Relaxed structures: P-3m1 ZrS2(0001) on P63/mmc YCuO2(11-20)

6 cells of ZrS2(0001) on 1 of YCuO2(11-20), with [1-100] along [1-100]; the film is strained by +2.8% and −4.3% in the plane and +0.9% along its normal. The learned potential PET-MAD placed the film on the substrate, for up to three pairs of terminations. DFT then relaxed up to 6 Å on each side of the interface, with the rest of the substrate held and the rest of the film rigid, and the same atoms of each slab alone.

The interface (22 Cu, 44 O, 48 S, 22 Y and 24 Zr atoms), relaxed in r2SCAN+rVV10:
160
Lattice="6.0948 0 0 0 11.3472 0 0 0 53.76" pbc="T T F"
O 4.213 1.042 6.714
O 4.219 4.618 6.724
O 1.883 6.714 6.716
O 1.874 10.29 6.727
Cu 4.247 2.83 6.82
Y 6.092 5.678 6.78
Cu 1.859 8.502 6.823
Y 6.092 11.343 6.783
Y 3.046 0 8.282
Y 3.046 5.668 8.283
O 0.992 1.038 8.38
Cu 0.941 2.838 8.421
O 0.99 4.637 8.38
O 5.099 6.71 8.382
Cu 5.145 8.509 8.425
O 5.1 10.308 8.385
O 4.061 1.022 10.129
Cu 4.072 2.836 10.114
O 4.062 4.65 10.132
O 2.033 6.694 10.129
Cu 2.027 8.509 10.113
O 2.033 10.323 10.13
Y 0 0.001 10.175
Y 6.094 5.674 10.174
Y 3.047 0 11.892
O 1.016 1.024 11.892
Cu 1.016 2.837 11.892
O 1.016 4.649 11.892
Y 3.047 5.674 11.892
O 5.079 6.698 11.892
Cu 5.079 8.51 11.892
O 5.079 10.323 11.892
Y 0 0 13.651
O 4.063 1.024 13.651
Cu 4.063 2.837 13.651
O 4.063 4.649 13.651
Y 0 5.674 13.651
O 2.032 6.698 13.651
Cu 2.032 8.51 13.651
O 2.032 10.323 13.651
Y 3.047 0 15.411
O 1.016 1.024 15.411
Cu 1.016 2.837 15.411
O 1.016 4.649 15.411
Y 3.047 5.674 15.411
O 5.079 6.698 15.411
Cu 5.079 8.51 15.411
O 5.079 10.323 15.411
Y 0 0 17.17
O 4.063 1.024 17.17
Cu 4.063 2.837 17.17
O 4.063 4.649 17.17
Y 0 5.674 17.17
O 2.032 6.698 17.17
Cu 2.032 8.51 17.17
O 2.032 10.323 17.17
Y 3.047 0 18.929
O 1.016 1.024 18.929
Cu 1.016 2.837 18.929
O 1.016 4.649 18.929
Y 3.047 5.674 18.929
O 5.079 6.698 18.929
Cu 5.079 8.51 18.929
O 5.079 10.323 18.929
O 4.069 1.028 20.669
Cu 4.087 2.835 20.684
O 4.069 4.642 20.667
Y 0 5.675 20.678
O 2.029 6.702 20.672
Cu 2.015 8.509 20.698
O 2.029 10.315 20.669
Y 0 11.344 20.678
Cu 0.941 2.832 22.419
O 0.99 4.623 22.447
Cu 5.154 8.506 22.421
Y 3.049 0 22.504
O 0.991 1.041 22.451
Y 3.047 5.665 22.504
O 5.103 6.713 22.455
O 5.104 10.299 22.452
O 4.218 1.061 23.998
O 4.215 4.6 23.996
O 1.87 6.733 23.99
O 1.873 10.275 23.989
Cu 4.253 2.831 24.127
Y 6.094 5.66 24.12
Cu 1.838 8.504 24.088
Y 0 11.346 24.12
S 1.511 0.963 26.548
S 1.51 4.689 26.547
S 4.592 6.612 26.545
S 1.545 8.5 26.538
S 4.593 10.388 26.544
S 4.563 2.827 26.583
Zr 2.507 6.638 28.011
Zr 5.608 8.5 28.043
Zr 2.508 10.361 28.011
Zr 5.547 0.968 28.076
Zr 2.534 2.826 28.062
Zr 5.546 4.684 28.077
S 3.45 0.9 29.478
S 0.454 2.826 29.521
S 3.45 4.752 29.478
S 0.441 6.59 29.479
S 3.509 8.499 29.463
S 0.441 10.409 29.478
S 1.368 0.938 32.44
S 4.415 2.829 32.44
S 1.368 4.72 32.44
S 4.415 6.611 32.44
S 1.368 8.502 32.44
S 4.415 10.393 32.44
Zr 5.401 0.938 33.896
Zr 2.353 2.829 33.896
Zr 5.401 4.72 33.896
Zr 2.353 6.612 33.896
Zr 5.401 8.503 33.896
Zr 2.353 10.394 33.896
S 3.332 0.938 35.35
S 0.285 2.83 35.35
S 3.332 4.721 35.35
S 0.285 6.612 35.35
S 3.332 8.503 35.35
S 0.285 10.394 35.35
S 1.368 0.938 38.347
S 4.415 2.829 38.347
S 1.368 4.72 38.347
S 4.415 6.611 38.347
S 1.368 8.502 38.347
S 4.415 10.393 38.347
Zr 5.401 0.938 39.803
Zr 2.353 2.829 39.803
Zr 5.401 4.72 39.803
Zr 2.353 6.612 39.803
Zr 5.401 8.503 39.803
Zr 2.353 10.394 39.803
S 3.332 0.938 41.258
S 0.285 2.83 41.258
S 3.332 4.721 41.258
S 0.285 6.612 41.258
S 3.332 8.503 41.258
S 0.285 10.394 41.258
S 1.245 0.939 44.178
S 4.292 2.83 44.178
S 1.245 4.721 44.178
S 4.292 6.613 44.178
S 1.245 8.504 44.178
S 4.292 10.395 44.178
Zr 5.274 0.931 45.626
Zr 2.226 2.822 45.626
Zr 5.274 4.714 45.626
Zr 2.226 6.605 45.626
Zr 5.274 8.496 45.626
Zr 2.226 10.387 45.626
S 3.203 0.938 47.078
S 0.156 2.829 47.078
S 3.203 4.72 47.078
S 0.156 6.612 47.078
S 3.203 8.503 47.078
S 0.156 10.394 47.078

The strained slab of P-3m1 ZrS2(0001) alone (48 S and 24 Zr atoms), relaxed in r2SCAN+rVV10:
72
Lattice="6.0948 0 0 0 11.3472 0 0 0 33.6" pbc="T T F"
S 1.526 0.932 6.567
S 4.574 2.823 6.567
S 1.526 4.715 6.567
S 4.574 6.606 6.567
S 1.526 8.497 6.567
S 4.574 10.388 6.567
Zr 5.555 0.931 8.021
Zr 2.507 2.822 8.021
Zr 5.555 4.713 8.021
Zr 2.507 6.604 8.021
Zr 5.555 8.495 8.021
Zr 2.507 10.387 8.021
S 3.488 0.935 9.47
S 0.441 2.826 9.47
S 3.488 4.717 9.47
S 0.441 6.609 9.47
S 3.488 8.5 9.47
S 0.441 10.391 9.47
S 1.391 0.926 12.395
S 4.438 2.818 12.395
S 1.391 4.709 12.395
S 4.438 6.6 12.395
S 1.391 8.491 12.395
S 4.438 10.382 12.395
Zr 5.424 0.927 13.851
Zr 2.377 2.818 13.851
Zr 5.424 4.709 13.851
Zr 2.377 6.601 13.851
Zr 5.424 8.492 13.851
Zr 2.377 10.383 13.851
S 3.356 0.927 15.305
S 0.308 2.819 15.305
S 3.356 4.71 15.305
S 0.308 6.601 15.305
S 3.356 8.492 15.305
S 0.308 10.383 15.305
S 1.391 0.926 18.302
S 4.438 2.818 18.302
S 1.391 4.709 18.302
S 4.438 6.6 18.302
S 1.391 8.491 18.302
S 4.438 10.382 18.302
Zr 5.424 0.927 19.758
Zr 2.377 2.818 19.758
Zr 5.424 4.709 19.758
Zr 2.377 6.601 19.758
Zr 5.424 8.492 19.758
Zr 2.377 10.383 19.758
S 3.356 0.927 21.212
S 0.308 2.819 21.212
S 3.356 4.71 21.212
S 0.308 6.601 21.212
S 3.356 8.492 21.212
S 0.308 10.383 21.212
S 1.268 0.928 24.132
S 4.315 2.819 24.132
S 1.268 4.71 24.132
S 4.315 6.602 24.132
S 1.268 8.493 24.132
S 4.315 10.384 24.132
Zr 5.297 0.92 25.58
Zr 2.249 2.812 25.58
Zr 5.297 4.703 25.58
Zr 2.249 6.594 25.58
Zr 5.297 8.485 25.58
Zr 2.249 10.376 25.58
S 3.226 0.927 27.033
S 0.179 2.818 27.033
S 3.226 4.709 27.033
S 0.179 6.601 27.033
S 3.226 8.492 27.033
S 0.179 10.383 27.033
